Relaxed structures from a DFT study of these cases:
- an O vacancy with added NH near the interface of amorphous HfO2 on amorphous In2O3
- an O vacancy near the interface of amorphous HfO2 on amorphous In2O3

They can include metastable forms and reference structures, such as a clean host or a free molecule. Learned potentials proposed many of the starting structures, and made any amorphous part.

A periodic cell (HHf40In52NO157, charge +2), relaxed in r2SCAN:
251
Lattice="11 0 0 0 11 0 0 0 26.2338" pbc="T T T"
Hf 7.739 8.127 0.203
Hf 5.63 5.455 0.304
O 9.546 7.165 0.274
O 5.84 9.464 0.272
O 10.974 4.582 0.393
In 1.823 5.671 0.513
O 3.923 6.406 0.507
O 1.055 0.848 0.567
In 9.834 0.235 0.653
O 7.726 0.894 0.755
O 2.713 3.674 0.989
O 2.773 9.685 1.105
In 4.278 8.278 1.316
In 5.725 0.344 1.394
In 0.746 2.912 1.382
O 3.784 1.28 1.592
O 6.54 7.152 1.602
O 8.675 9.377 1.637
O 9.892 2.011 1.908
In 10.755 8.331 1.852
In 7.907 2.873 2.024
O 1.535 7.226 2.026
O 5.61 4.593 2.091
In 2.118 0.168 2.433
O 6.102 2.014 2.656
In 4.207 3.077 2.676
O 0.965 4.747 2.88
O 0.213 10.178 3.032
O 8.195 4.692 3.164
O 1.347 1.966 3.286
O 4.313 7.476 3.336
In 7.508 9.237 3.299
O 5.633 10.2 3.259
In 6.346 6.032 3.438
In 10.128 5.393 3.565
In 2.39 6.442 3.717
O 10.007 7.499 3.696
In 10.289 1.496 3.941
O 8.25 1.994 4.098
O 3.515 4.536 4.132
O 7.108 7.645 4.467
O 2.704 10.583 4.486
In 6.348 0.97 4.593
In 1.597 3.623 4.603
O 4.36 2.025 4.651
In 4.262 9.062 4.78
O 10.424 3.487 4.877
In 0.799 9.599 4.984
O 7.896 10.426 4.971
O 2.261 8.066 5.189
In 8.165 3.732 5.308
O 6.34 5.081 5.399
O 1.307 5.626 5.501
In 8.895 7.604 5.585
O 10.751 0.498 5.685
O 9.191 5.582 5.651
In 4.776 3.723 5.824
In 3.236 0.892 6.116
O 6.71 2.45 6.238
O 5.134 10.716 6.167
O 1.903 2.619 6.398
O 10.36 8.909 6.447
O 4.602 7.936 6.601
In 9.014 10.61 6.656
In 10.776 4.898 6.82
In 2.628 6.747 6.889
O 4.136 5.219 7.215
In 5.983 6.37 7.155
O 7.547 7.959 7.166
In 0.39 1.696 7.501
O 4.232 2.34 7.502
O 9.814 3.189 7.639
O 1.952 10.946 7.592
In 5.731 9.408 7.794
In 6.073 1.47 7.967
O 1.495 5.026 8.095
O 7.492 10.843 8.208
O 10.225 0.175 8.324
O 1.594 7.714 8.405
In 2.976 3.678 8.519
O 9.799 6.07 8.455
In 0.446 9.402 8.461
O 7.174 5.244 8.638
In 8.158 7.314 9.098
O 5.914 7.804 9.112
O 4.801 10.951 9.105
O 1.547 2.204 9.349
In 9.014 4.073 9.392
In 0.621 6.208 9.539
In 2.732 0.407 9.585
O 9.614 8.877 9.608
O 6.505 2.349 9.772
In 8.902 0.068 9.923
O 4.036 4.297 10.145
In 6.048 4.401 10.215
O 1.354 10.026 10.308
O 10.679 4.611 10.544
O 9.45 2.034 10.569
In 5.523 0.843 10.995
In 0.455 2.757 11.142
In 5.444 7.938 11.132
O 3.409 7.281 11.178
O 7.812 7.443 11.211
O 7.901 4.403 11.285
O 3.53 1.141 11.428
O 0.472 7.109 11.382
In 9.661 8.287 11.732
In 1.914 8.608 11.711
O 6.044 9.846 11.679
O 5.704 5.924 11.757
O 9.031 10.357 11.895
O 1.895 4.234 11.965
In 3.663 5.339 12.009
O 6.88 1.312 12.428
In 8.38 2.714 12.419
H 3.679 10.42 12.575
In 0.163 5.42 12.747
O 0.905 1.459 12.817
In 7.6 5.94 12.784
O 10.26 3.597 13.017
In 2.939 2.385 13.097
O 4.586 3.629 13.125
N 3.237 9.628 13.055
O 0.189 8.991 13.197
In 7.296 10.44 13.246
O 9.47 6.788 13.335
O 4.297 8.765 13.449
In 10.413 10.904 13.42
O 9.191 1.507 14.02
O 7.28 3.672 14.24
O 3.881 5.954 14.234
O 1.637 3.734 14.455
O 6.443 6.278 14.543
O 8.812 9.432 14.523
O 0.759 6.33 14.598
O 3.655 1.077 14.655
Hf 0.108 2.541 14.671
Hf 5.364 4.305 14.834
In 2.288 10.446 14.835
Hf 10.5 7.955 15.021
O 6.863 0.344 15.134
Hf 4.663 7.766 15.101
O 0.481 0.449 15.209
Hf 2.337 5.389 15.534
Hf 7.938 2.211 15.618
O 1.304 8.714 15.578
O 9.686 3.534 15.719
O 6.425 8.498 15.758
O 3.641 3.856 16.017
O 3.876 9.632 16.066
Hf 4.928 0.61 16.194
O 5.91 2.58 16.244
O 9.245 6.421 16.181
Hf 7.293 6.809 16.501
O 3.36 7.051 16.483
Hf 8.084 10.021 16.454
O 9.121 0.786 16.584
O 0.881 2.378 16.685
O 5.782 5.388 16.715
O 10.016 9.182 16.781
Hf 9.424 4.655 17.331
Hf 0.066 0.737 17.448
O 1.663 4.98 17.38
Hf 2.247 8.501 17.386
O 8.031 3.185 17.515
O 6.27 10.681 17.469
O 3.651 1.109 17.634
Hf 2.581 3.064 17.685
O 7.848 8.318 17.785
O 1.48 10.354 17.854
Hf 6.252 3.978 18.018
O 0.669 7.435 18.101
O 7.717 5.589 18.258
O 4.431 3.376 18.569
O 10.604 4.413 18.849
Hf 9.944 8.58 18.796
O 8.534 10.333 18.782
O 1.501 1.604 19.007
O 10.064 1.563 19.052
Hf 6.597 9.65 19.125
O 3.167 9.005 19.177
Hf 2.935 0.108 19.395
Hf 1.227 5.781 19.378
O 5.849 7.815 19.351
O 2.151 3.845 19.64
O 3.167 6.219 19.568
O 9.083 7.183 19.904
O 4.979 10.667 19.918
O 6.153 4.456 20.076
Hf 0.253 2.887 20.164
Hf 7.168 6.386 20.227
O 10.541 9.87 20.216
Hf 8.954 0.564 20.43
Hf 4.119 3.633 20.536
Hf 4.042 7.635 20.493
O 7.226 1.769 20.594
O 0.533 7.378 20.626
O 3.696 1.66 20.785
O 7.227 10.216 21.04
O 0.321 4.872 21.202
O 1.955 10.712 21.224
O 8.457 5.104 21.28
O 9.596 2.448 21.367
Hf 5.644 0.746 21.535
O 5.498 6.634 21.497
Hf 0.871 9.057 21.712
Hf 7.481 3.458 21.836
Hf 9.933 6.492 21.835
O 1.11 2.424 22.01
O 3.218 4.691 21.983
O 7.818 7.563 21.985
O 2.811 8.033 22.03
O 5.398 2.824 22.146
O 9.361 0.081 22.37
O 10.037 8.488 22.62
O 4.28 10.896 22.733
Hf 2.495 1.03 22.831
Hf 8.075 9.526 22.878
Hf 1.348 4.409 23.029
O 6.482 4.764 23.187
O 0.683 6.434 23.201
Hf 10.255 1.743 23.303
Hf 6.499 6.787 23.371
O 6.81 0.307 23.508
O 8.239 2.778 23.536
Hf 4.467 4.374 23.613
O 6.184 8.817 23.635
O 3.012 2.8 23.812
O 1.183 9.015 23.799
O 0.84 0.564 23.853
O 9.247 6.252 23.887
O 10.788 3.612 24.013
O 4.582 6.412 23.959
Hf 2.648 7.292 23.994
O 2.52 5.208 24.516
Hf 5.051 10.286 24.535
Hf 10.496 7.847 24.671
O 8.609 8.987 24.781
O 3.165 0.411 24.866
O 3.547 8.887 24.93
O 9.365 1.093 25.032
Hf 7.44 1.748 25.099
In 9.403 4.697 25.285
O 6.93 6.542 25.393
O 5.002 3.852 25.504
Hf 1.782 10.085 25.53
O 5.499 1.107 25.581
O 1.3 7.366 25.594
In 3.55 2.231 25.87
O 7.822 3.611 26.192
O 10.888 9.5 26.223

A periodic cell (HHf40In52NO157, charge +3, net moment 1 μB), relaxed in r2SCAN:
251
Lattice="11 0 0 0 11 0 0 0 26.2338" pbc="T T T"
Hf 7.74 8.124 0.207
Hf 5.67 5.428 0.311
O 9.549 7.162 0.272
O 5.831 9.45 0.285
O 10.973 4.588 0.409
In 1.836 5.663 0.499
O 3.952 6.374 0.499
In 9.823 0.233 0.649
O 1.048 0.849 0.565
O 7.719 0.901 0.754
O 2.714 3.668 0.989
O 2.76 9.687 1.097
In 4.24 8.26 1.277
In 5.722 0.332 1.398
In 0.748 2.907 1.376
O 3.786 1.275 1.592
O 6.583 7.119 1.603
O 8.679 9.382 1.636
In 10.771 8.326 1.843
O 9.893 2.01 1.906
In 7.905 2.865 2.022
O 1.56 7.225 2.014
O 5.624 4.572 2.102
In 2.118 0.166 2.424
O 6.106 2 2.66
In 4.212 3.069 2.671
O 0.978 4.747 2.888
O 0.222 10.17 3.037
O 8.201 4.678 3.171
O 1.352 1.961 3.287
O 4.325 7.461 3.31
In 7.513 9.226 3.294
O 5.643 10.197 3.28
In 6.336 6.032 3.437
In 10.132 5.383 3.548
In 2.399 6.43 3.709
O 10.018 7.488 3.685
In 10.297 1.486 3.933
O 8.26 1.977 4.1
O 3.527 4.524 4.137
O 7.108 7.64 4.471
O 2.729 10.564 4.465
In 6.365 0.96 4.587
O 4.374 2.016 4.647
In 1.607 3.616 4.6
In 4.28 9.041 4.757
O 10.434 3.477 4.886
In 0.823 9.59 4.98
O 7.899 10.403 4.981
O 2.281 8.053 5.187
In 8.169 3.731 5.285
O 6.345 5.073 5.392
O 1.326 5.616 5.51
In 8.909 7.595 5.564
O 10.761 0.489 5.679
O 9.2 5.574 5.654
In 4.787 3.708 5.821
In 3.247 0.881 6.075
O 6.717 2.453 6.234
O 5.16 10.726 6.198
O 1.92 2.608 6.4
O 10.379 8.893 6.443
O 4.629 7.914 6.58
In 9.031 10.6 6.646
In 10.788 4.876 6.806
In 2.646 6.731 6.883
In 6.007 6.343 7.142
O 4.154 5.195 7.228
O 7.574 7.942 7.161
In 0.401 1.679 7.481
O 4.235 2.292 7.51
O 1.95 10.896 7.516
O 9.848 3.167 7.657
In 5.782 9.372 7.752
In 6.087 1.438 7.938
O 1.506 4.997 8.094
O 7.507 10.82 8.219
O 10.25 0.151 8.315
O 1.622 7.689 8.421
In 0.44 9.355 8.431
In 2.994 3.66 8.502
O 9.815 6.041 8.465
O 7.183 5.213 8.633
In 8.181 7.286 9.089
O 5.939 7.787 9.091
O 4.803 10.904 9.14
O 1.607 2.146 9.363
In 9.047 4.061 9.394
In 2.753 0.346 9.452
In 0.637 6.175 9.537
O 9.636 8.854 9.616
O 6.483 2.287 9.772
In 8.943 0.038 9.92
O 4.043 4.207 10.169
In 6.059 4.355 10.199
O 1.389 10.023 10.271
O 10.722 4.571 10.548
O 9.476 1.999 10.579
In 5.598 0.739 10.971
In 0.484 2.721 11.149
In 5.5 7.889 11.105
O 3.451 7.269 11.164
O 7.825 7.404 11.201
O 7.916 4.367 11.263
O 0.481 7.077 11.382
O 3.53 1.009 11.534
In 1.921 8.572 11.642
O 5.723 5.879 11.745
In 9.664 8.261 11.745
O 6.053 9.783 11.744
O 9.037 10.338 11.902
O 1.92 4.199 12.012
In 3.68 5.328 11.996
H 3.349 0.212 12.074
O 6.868 1.29 12.439
In 8.385 2.686 12.406
O 0.942 1.456 12.842
In 0.17 5.399 12.772
In 7.615 5.893 12.791
O 10.257 3.578 13.013
O 4.581 3.638 13.139
O 0.197 8.983 13.192
N 3.103 9.514 13.159
In 2.882 2.503 13.271
O 9.473 6.77 13.336
In 7.324 10.433 13.28
O 4.199 8.822 13.439
In 10.43 10.898 13.416
O 9.183 1.496 14.02
O 7.277 3.693 14.215
O 3.876 6.003 14.236
O 1.567 3.774 14.507
O 6.452 6.295 14.535
O 8.823 9.43 14.546
O 0.761 6.347 14.6
O 3.638 1.077 14.659
Hf 0.054 2.538 14.703
Hf 5.371 4.345 14.838
In 2.261 10.474 14.921
Hf 10.503 7.963 15.036
O 6.864 0.362 15.144
Hf 4.649 7.805 15.139
O 0.446 0.454 15.226
Hf 7.918 2.233 15.62
Hf 2.336 5.428 15.557
O 1.3 8.705 15.611
O 9.65 3.561 15.714
O 6.413 8.521 15.742
O 3.624 3.872 15.987
O 3.897 9.646 16.065
Hf 4.933 0.632 16.207
O 5.898 2.61 16.229
O 9.252 6.445 16.189
Hf 7.296 6.831 16.493
O 3.375 7.073 16.516
Hf 8.089 10.053 16.475
O 9.109 0.823 16.593
O 0.85 2.382 16.698
O 5.774 5.417 16.71
O 10.028 9.234 16.806
Hf 9.408 4.672 17.345
O 1.662 4.997 17.39
Hf 2.227 8.496 17.431
Hf 0.051 0.733 17.475
O 8.011 3.202 17.518
O 6.264 10.702 17.475
O 3.65 1.136 17.632
Hf 2.56 3.075 17.692
O 7.84 8.339 17.771
O 1.516 10.379 17.823
Hf 6.237 4.005 18.022
O 0.648 7.442 18.114
O 7.709 5.612 18.25
O 4.411 3.411 18.558
Hf 9.929 8.593 18.807
O 8.522 10.35 18.786
O 10.595 4.422 18.851
O 1.491 1.611 19.009
O 10.052 1.576 19.062
Hf 6.585 9.666 19.135
O 3.156 9.024 19.198
Hf 2.934 0.125 19.405
Hf 1.213 5.787 19.398
O 5.842 7.831 19.351
O 2.139 3.853 19.644
O 3.149 6.244 19.56
O 9.065 7.199 19.908
O 4.976 10.687 19.918
O 6.144 4.469 20.071
Hf 0.242 2.896 20.175
Hf 7.159 6.399 20.235
O 10.549 9.888 20.203
Hf 8.938 0.582 20.44
Hf 4.112 3.644 20.536
Hf 4.035 7.644 20.5
O 7.217 1.783 20.6
O 0.519 7.386 20.633
O 3.691 1.675 20.784
O 7.22 10.227 21.045
O 0.31 4.877 21.206
O 1.949 10.727 21.225
O 8.45 5.113 21.276
O 9.585 2.46 21.376
Hf 5.639 0.76 21.545
O 5.489 6.642 21.492
Hf 0.866 9.069 21.714
Hf 7.476 3.472 21.845
Hf 9.922 6.501 21.844
O 1.1 2.431 22.015
O 3.209 4.699 21.979
O 7.809 7.57 21.993
O 2.799 8.048 22.028
O 5.39 2.838 22.147
O 9.358 0.088 22.372
O 10.031 8.497 22.618
O 4.272 10.903 22.733
Hf 2.486 1.039 22.835
Hf 8.071 9.534 22.884
Hf 1.341 4.413 23.035
O 6.474 4.778 23.185
O 0.682 6.441 23.201
Hf 10.246 1.753 23.311
Hf 6.481 6.801 23.373
O 6.802 0.324 23.507
O 8.233 2.794 23.545
Hf 4.46 4.384 23.614
O 6.177 8.832 23.634
O 3.004 2.809 23.811
O 1.177 9.023 23.798
O 0.832 0.571 23.858
O 9.252 6.255 23.89
O 4.564 6.426 23.938
O 10.786 3.618 24.025
Hf 2.638 7.299 23.989
O 2.516 5.212 24.52
Hf 5.041 10.29 24.536
Hf 10.493 7.851 24.672
O 8.606 8.99 24.783
O 3.159 0.418 24.863
O 3.541 8.889 24.938
O 9.352 1.102 25.034
Hf 7.427 1.758 25.1
In 9.403 4.71 25.299
O 6.926 6.551 25.384
O 5.009 3.845 25.496
Hf 1.77 10.097 25.524
O 5.494 1.1 25.587
O 1.297 7.368 25.595
In 3.554 2.233 25.868
O 7.801 3.637 26.202
O 10.883 9.502 26.223

A periodic cell (HHf40In52NO157, charge +4), relaxed in r2SCAN:
251
Lattice="11 0 0 0 11 0 0 0 26.2338" pbc="T T T"
Hf 7.736 8.113 0.215
Hf 5.715 5.399 0.318
O 9.554 7.159 0.269
O 5.816 9.424 0.301
O 10.974 4.587 0.412
In 1.85 5.649 0.491
O 3.984 6.339 0.483
O 1.031 0.85 0.56
In 9.808 0.227 0.654
O 7.709 0.905 0.755
O 2.712 3.659 0.983
O 2.739 9.7 1.083
In 4.176 8.238 1.243
In 5.716 0.312 1.407
In 0.742 2.901 1.366
O 3.785 1.27 1.59
O 6.64 7.054 1.595
O 8.675 9.383 1.633
In 10.79 8.315 1.829
O 9.882 2.01 1.911
In 7.894 2.859 2.033
O 1.606 7.236 1.994
O 5.639 4.542 2.109
In 2.111 0.17 2.418
O 6.107 1.975 2.675
In 4.216 3.057 2.673
O 0.985 4.76 2.882
O 0.222 10.163 3.024
O 8.204 4.662 3.181
O 1.35 1.963 3.28
O 4.337 7.454 3.286
In 7.516 9.224 3.293
O 5.646 10.194 3.3
In 6.337 6.021 3.435
In 10.13 5.377 3.537
In 2.409 6.423 3.701
O 10.045 7.484 3.679
In 10.298 1.492 3.932
O 8.26 1.969 4.128
O 3.537 4.517 4.133
O 7.116 7.632 4.463
O 2.732 10.556 4.452
In 6.368 0.951 4.603
In 1.615 3.619 4.589
O 4.377 2.01 4.656
In 4.286 9.03 4.739
O 10.445 3.48 4.89
In 0.825 9.577 4.959
O 7.895 10.385 4.995
O 2.292 8.05 5.181
In 8.167 3.728 5.296
O 6.346 5.062 5.389
O 1.34 5.62 5.503
In 8.918 7.598 5.551
O 10.768 0.486 5.67
O 9.198 5.576 5.651
In 4.789 3.695 5.825
In 3.242 0.874 6.057
O 5.16 10.726 6.212
O 6.703 2.455 6.261
O 1.929 2.613 6.392
O 10.39 8.89 6.439
O 4.638 7.899 6.571
In 9.041 10.602 6.642
In 10.792 4.874 6.783
In 2.653 6.733 6.878
In 6.017 6.33 7.125
O 4.159 5.18 7.223
O 7.577 7.939 7.151
In 0.396 1.691 7.458
O 1.952 10.89 7.496
O 4.21 2.241 7.554
O 9.84 3.174 7.65
In 5.798 9.362 7.729
In 6.085 1.427 7.965
O 1.503 5.008 8.077
O 7.518 10.818 8.232
O 10.262 0.156 8.305
O 1.651 7.703 8.444
In 0.462 9.369 8.402
In 2.993 3.671 8.488
O 9.809 6.042 8.456
O 7.178 5.212 8.637
In 8.188 7.293 9.074
O 5.957 7.802 9.094
O 4.822 10.852 9.19
O 1.6 2.163 9.342
In 2.784 0.392 9.389
In 9.047 4.077 9.38
In 0.628 6.177 9.514
O 9.659 8.854 9.612
O 6.425 2.266 9.816
In 8.967 0.034 9.913
O 4.025 4.277 10.149
In 6.047 4.342 10.198
O 1.402 10.093 10.25
O 10.725 4.574 10.544
O 9.49 1.986 10.58
In 5.578 0.683 11.018
In 0.496 2.724 11.134
In 5.537 7.875 11.095
O 3.467 7.334 11.234
O 7.818 7.416 11.195
O 7.917 4.358 11.251
O 0.489 7.078 11.359
O 3.508 1.066 11.512
In 1.894 8.607 11.556
In 9.674 8.246 11.731
O 5.721 5.871 11.751
O 9.038 10.308 11.906
H 3.192 0.296 12.01
O 1.923 4.208 12.025
In 3.671 5.349 11.991
O 5.882 9.725 11.987
O 6.909 1.229 12.42
In 8.392 2.67 12.386
In 0.17 5.392 12.747
O 0.955 1.464 12.83
In 7.629 5.879 12.778
O 10.259 3.572 13.008
O 4.565 3.666 13.151
O 0.24 8.979 13.174
In 2.881 2.51 13.292
O 9.488 6.775 13.322
N 2.961 9.474 13.332
In 7.364 10.402 13.318
In 10.48 10.906 13.368
O 3.941 8.751 13.481
O 9.192 1.485 14.009
O 7.278 3.693 14.181
O 3.888 6.068 14.267
O 1.569 3.762 14.526
O 6.505 6.291 14.533
O 3.639 1.02 14.634
O 0.775 6.34 14.563
O 8.862 9.4 14.587
Hf 0.041 2.535 14.707
Hf 5.39 4.375 14.828
Hf 10.533 7.951 15.025
O 6.893 0.375 15.15
O 0.394 0.451 15.213
In 2.232 10.539 15.232
Hf 4.658 7.803 15.271
Hf 7.928 2.258 15.604
Hf 2.332 5.421 15.554
O 1.334 8.643 15.63
O 9.652 3.581 15.704
O 6.44 8.528 15.756
O 3.634 3.887 15.976
O 3.99 9.635 16.049
Hf 4.987 0.666 16.201
O 5.904 2.636 16.201
O 9.312 6.474 16.19
Hf 7.348 6.843 16.477
Hf 8.121 10.085 16.497
O 9.103 0.869 16.607
O 3.384 7.057 16.602
O 0.841 2.338 16.701
O 5.771 5.474 16.698
O 10.103 9.371 16.871
Hf 9.424 4.678 17.348
O 1.627 4.985 17.37
Hf 0.022 0.684 17.493
O 7.999 3.233 17.499
Hf 2.185 8.422 17.504
O 6.279 10.72 17.477
O 3.676 1.159 17.606
O 1.642 10.409 17.65
Hf 2.549 3.069 17.683
O 7.893 8.355 17.753
Hf 6.229 4.046 18.01
O 0.588 7.413 18.123
O 7.724 5.636 18.232
O 4.405 3.438 18.541
Hf 9.907 8.6 18.819
O 8.509 10.366 18.805
O 10.583 4.403 18.861
O 1.486 1.575 19.007
O 10.048 1.572 19.067
Hf 6.58 9.673 19.141
O 3.098 9.041 19.227
O 5.837 7.837 19.322
Hf 2.95 0.134 19.402
Hf 1.188 5.766 19.421
O 3.106 6.295 19.51
O 2.136 3.84 19.629
O 9.045 7.213 19.926
O 4.974 10.677 19.917
O 6.144 4.478 20.053
Hf 0.242 2.876 20.181
Hf 7.155 6.405 20.241
O 10.602 9.902 20.151
Hf 8.916 0.605 20.45
Hf 4.122 3.633 20.53
Hf 4.027 7.647 20.495
O 7.21 1.791 20.601
O 0.51 7.374 20.636
O 3.702 1.669 20.765
O 7.211 10.23 21.05
O 0.307 4.862 21.205
O 1.96 10.732 21.223
O 8.446 5.114 21.269
O 9.579 2.465 21.382
O 5.479 6.653 21.471
Hf 5.641 0.757 21.56
Hf 0.873 9.068 21.704
Hf 7.473 3.479 21.854
Hf 9.916 6.501 21.854
O 1.098 2.422 22.013
O 3.209 4.697 21.954
O 7.798 7.568 22.004
O 2.793 8.05 22.017
O 5.389 2.838 22.142
O 9.364 0.083 22.361
O 10.03 8.5 22.604
O 4.268 10.903 22.735
Hf 2.48 1.035 22.839
Hf 8.071 9.534 22.891
Hf 1.342 4.405 23.035
O 6.462 4.792 23.167
O 0.69 6.436 23.189
Hf 10.238 1.751 23.321
Hf 6.455 6.815 23.374
O 6.798 0.337 23.501
O 8.229 2.806 23.555
Hf 4.451 4.389 23.609
O 6.168 8.845 23.628
O 3 2.812 23.799
O 1.173 9.023 23.791
O 0.826 0.57 23.864
O 9.267 6.25 23.891
O 4.541 6.436 23.904
O 10.787 3.613 24.027
Hf 2.623 7.298 23.983
O 2.518 5.207 24.513
Hf 5.03 10.286 24.543
Hf 10.49 7.851 24.671
O 8.602 8.981 24.779
O 3.153 0.424 24.859
O 3.529 8.886 24.943
O 9.337 1.099 25.035
Hf 7.414 1.765 25.106
In 9.404 4.711 25.307
O 6.919 6.554 25.364
O 5.022 3.833 25.478
Hf 1.752 10.112 25.515
O 5.49 1.084 25.594
O 1.291 7.354 25.592
In 3.561 2.235 25.865
O 7.783 3.657 26.211
O 10.874 9.499 26.215

A periodic cell (HHf40In52NO157, charge +4, net moment 2 μB), relaxed in r2SCAN:
251
Lattice="11 0 0 0 11 0 0 0 26.2338" pbc="T T T"
Hf 7.735 8.104 0.212
Hf 5.751 5.372 0.319
O 9.558 7.151 0.257
O 5.814 9.407 0.306
O 10.984 4.578 0.404
In 1.865 5.635 0.465
O 4.009 6.311 0.468
In 9.806 0.225 0.647
O 1.029 0.842 0.561
O 7.707 0.904 0.747
O 2.716 3.647 0.981
O 2.732 9.693 1.079
In 4.151 8.215 1.216
In 5.716 0.295 1.41
In 0.743 2.895 1.371
O 3.785 1.256 1.591
O 6.676 7.012 1.583
O 8.675 9.379 1.627
In 10.8 8.301 1.82
O 9.884 2 1.912
In 7.895 2.848 2.033
O 1.624 7.218 1.973
O 5.644 4.522 2.115
In 2.113 0.16 2.423
O 6.109 1.957 2.673
In 4.219 3.041 2.676
O 0.983 4.742 2.883
O 0.233 10.143 3.025
O 8.209 4.652 3.18
O 1.348 1.949 3.283
O 4.346 7.438 3.264
In 7.534 9.226 3.3
O 5.654 10.184 3.314
In 6.337 6.017 3.432
In 10.134 5.368 3.54
In 2.413 6.4 3.686
O 10.058 7.477 3.675
In 10.298 1.478 3.939
O 8.263 1.959 4.119
O 3.533 4.507 4.13
O 7.13 7.625 4.457
O 2.74 10.546 4.469
In 6.372 0.946 4.605
In 1.615 3.603 4.593
O 4.373 2.003 4.656
In 4.288 9.015 4.717
O 10.444 3.465 4.892
In 0.828 9.558 4.961
O 7.913 10.382 4.998
O 2.296 8.027 5.16
In 8.165 3.724 5.283
O 6.342 5.067 5.384
O 1.331 5.605 5.498
O 9.201 5.566 5.646
In 8.926 7.587 5.554
O 10.778 0.467 5.677
In 4.79 3.696 5.823
In 3.252 0.866 6.079
O 6.712 2.462 6.245
O 5.19 10.767 6.242
O 1.926 2.593 6.396
O 10.403 8.87 6.449
O 4.642 7.922 6.553
In 9.055 10.579 6.653
In 10.789 4.849 6.782
In 2.643 6.722 6.865
In 6.008 6.34 7.115
O 4.153 5.195 7.213
O 7.578 7.941 7.152
In 0.408 1.668 7.474
O 4.228 2.28 7.533
O 1.968 10.879 7.538
O 9.848 3.148 7.655
In 5.795 9.365 7.736
In 6.085 1.419 7.934
O 1.497 4.987 8.076
O 7.527 10.814 8.232
O 10.28 0.13 8.321
O 9.808 6.027 8.443
O 1.659 7.679 8.446
In 0.479 9.35 8.437
In 2.993 3.663 8.492
O 7.177 5.215 8.622
In 8.187 7.274 9.065
O 5.929 7.784 9.082
O 4.82 10.875 9.175
O 1.615 2.145 9.361
In 9.034 4.057 9.371
In 2.776 0.357 9.455
In 0.619 6.16 9.511
O 9.658 8.836 9.615
O 6.45 2.29 9.775
In 8.958 0.027 9.908
O 4.017 4.311 10.143
In 6.042 4.357 10.182
O 1.424 10.033 10.315
O 10.708 4.561 10.534
O 9.483 1.978 10.579
In 5.605 0.726 10.982
In 0.49 2.727 11.127
In 5.554 7.88 11.093
O 7.908 4.361 11.243
O 7.81 7.392 11.183
O 0.466 7.048 11.362
O 3.481 7.395 11.409
O 3.542 1.059 11.536
O 5.715 5.872 11.743
In 9.647 8.241 11.729
In 1.843 8.572 11.687
O 5.982 9.762 11.86
O 9.032 10.316 11.898
O 1.916 4.217 12.017
In 3.672 5.347 12.008
H 3.348 0.278 12.085
O 6.88 1.273 12.439
In 8.387 2.679 12.377
O 0.942 1.474 12.823
In 0.158 5.392 12.758
In 7.615 5.865 12.791
O 10.245 3.579 13.008
O 4.564 3.647 13.148
O 0.223 8.982 13.148
O 3.128 9.716 13.151
In 2.872 2.504 13.278
O 9.468 6.78 13.329
In 7.355 10.43 13.3
In 10.473 10.917 13.346
N 4.102 9.004 13.485
O 9.175 1.492 14.001
O 7.278 3.733 14.187
O 3.876 6.032 14.248
O 1.557 3.767 14.513
O 6.454 6.324 14.525
O 0.761 6.354 14.573
O 8.854 9.412 14.569
O 3.596 1.054 14.682
Hf 0.031 2.54 14.698
Hf 5.369 4.372 14.828
Hf 10.521 7.971 15.026
O 6.88 0.376 15.143
O 0.362 0.458 15.194
Hf 4.654 7.794 15.188
In 2.217 10.595 15.284
Hf 2.322 5.419 15.546
Hf 7.921 2.265 15.594
O 1.349 8.689 15.564
O 9.648 3.583 15.704
O 6.417 8.535 15.755
O 3.622 3.883 15.977
O 3.964 9.643 16.045
Hf 4.984 0.666 16.203
O 5.897 2.632 16.192
O 9.284 6.482 16.183
Hf 7.32 6.854 16.478
O 3.374 7.064 16.546
Hf 8.111 10.083 16.483
O 9.089 0.871 16.6
O 0.844 2.331 16.691
O 5.768 5.459 16.694
O 10.093 9.351 16.844
Hf 9.408 4.691 17.34
O 1.629 4.984 17.366
Hf 0.002 0.699 17.494
O 7.994 3.235 17.492
Hf 2.198 8.438 17.453
O 6.278 10.727 17.48
O 3.678 1.154 17.619
O 1.629 10.426 17.613
Hf 2.548 3.068 17.678
O 7.885 8.363 17.746
Hf 6.227 4.044 18.011
O 0.603 7.422 18.079
O 7.711 5.64 18.234
O 4.403 3.436 18.536
O 10.579 4.416 18.846
Hf 9.919 8.598 18.808
O 8.521 10.367 18.796
O 1.474 1.575 19.007
O 10.032 1.594 19.06
Hf 6.588 9.67 19.133
O 3.076 9.046 19.194
O 5.834 7.836 19.298
Hf 2.945 0.137 19.396
Hf 1.193 5.774 19.397
O 3.111 6.297 19.5
O 2.132 3.843 19.621
O 9.03 7.231 19.917
O 4.965 10.647 19.927
O 6.136 4.48 20.056
O 10.616 9.915 20.127
Hf 0.234 2.889 20.174
Hf 7.146 6.409 20.239
Hf 8.912 0.61 20.444
Hf 4.12 3.632 20.525
Hf 4.024 7.666 20.469
O 7.204 1.792 20.595
O 0.493 7.386 20.596
O 3.707 1.665 20.751
O 7.217 10.232 21.043
O 0.306 4.87 21.19
O 1.959 10.736 21.222
O 8.446 5.116 21.255
O 9.574 2.471 21.379
O 5.47 6.675 21.456
Hf 5.638 0.752 21.554
Hf 0.872 9.07 21.688
Hf 7.468 3.484 21.847
Hf 9.913 6.504 21.838
O 3.205 4.694 21.948
O 1.095 2.427 22.004
O 7.795 7.565 22.004
O 2.785 8.06 21.993
O 5.384 2.836 22.14
O 9.365 0.085 22.353
O 10.029 8.503 22.588
O 4.264 10.909 22.736
Hf 2.473 1.038 22.838
Hf 8.073 9.535 22.886
Hf 1.338 4.408 23.02
O 6.452 4.803 23.145
O 0.702 6.449 23.159
Hf 10.231 1.76 23.317
Hf 6.435 6.826 23.364
O 6.797 0.342 23.498
O 8.218 2.813 23.552
Hf 4.446 4.388 23.604
O 6.165 8.855 23.619
O 2.997 2.812 23.796
O 1.171 9.033 23.78
O 0.819 0.581 23.865
O 9.287 6.249 23.882
O 4.524 6.441 23.878
O 10.781 3.623 24.015
Hf 2.615 7.302 23.962
O 2.512 5.208 24.503
Hf 5.024 10.286 24.54
Hf 10.489 7.854 24.66
O 8.602 8.979 24.772
O 3.148 0.423 24.857
O 3.526 8.883 24.94
O 9.331 1.107 25.031
Hf 7.405 1.767 25.1
In 9.408 4.721 25.31
O 6.916 6.555 25.346
O 5.032 3.82 25.464
Hf 1.746 10.113 25.512
O 5.488 1.073 25.596
O 1.29 7.351 25.577
In 3.563 2.229 25.864
O 7.772 3.675 26.215
O 10.871 9.495 26.21
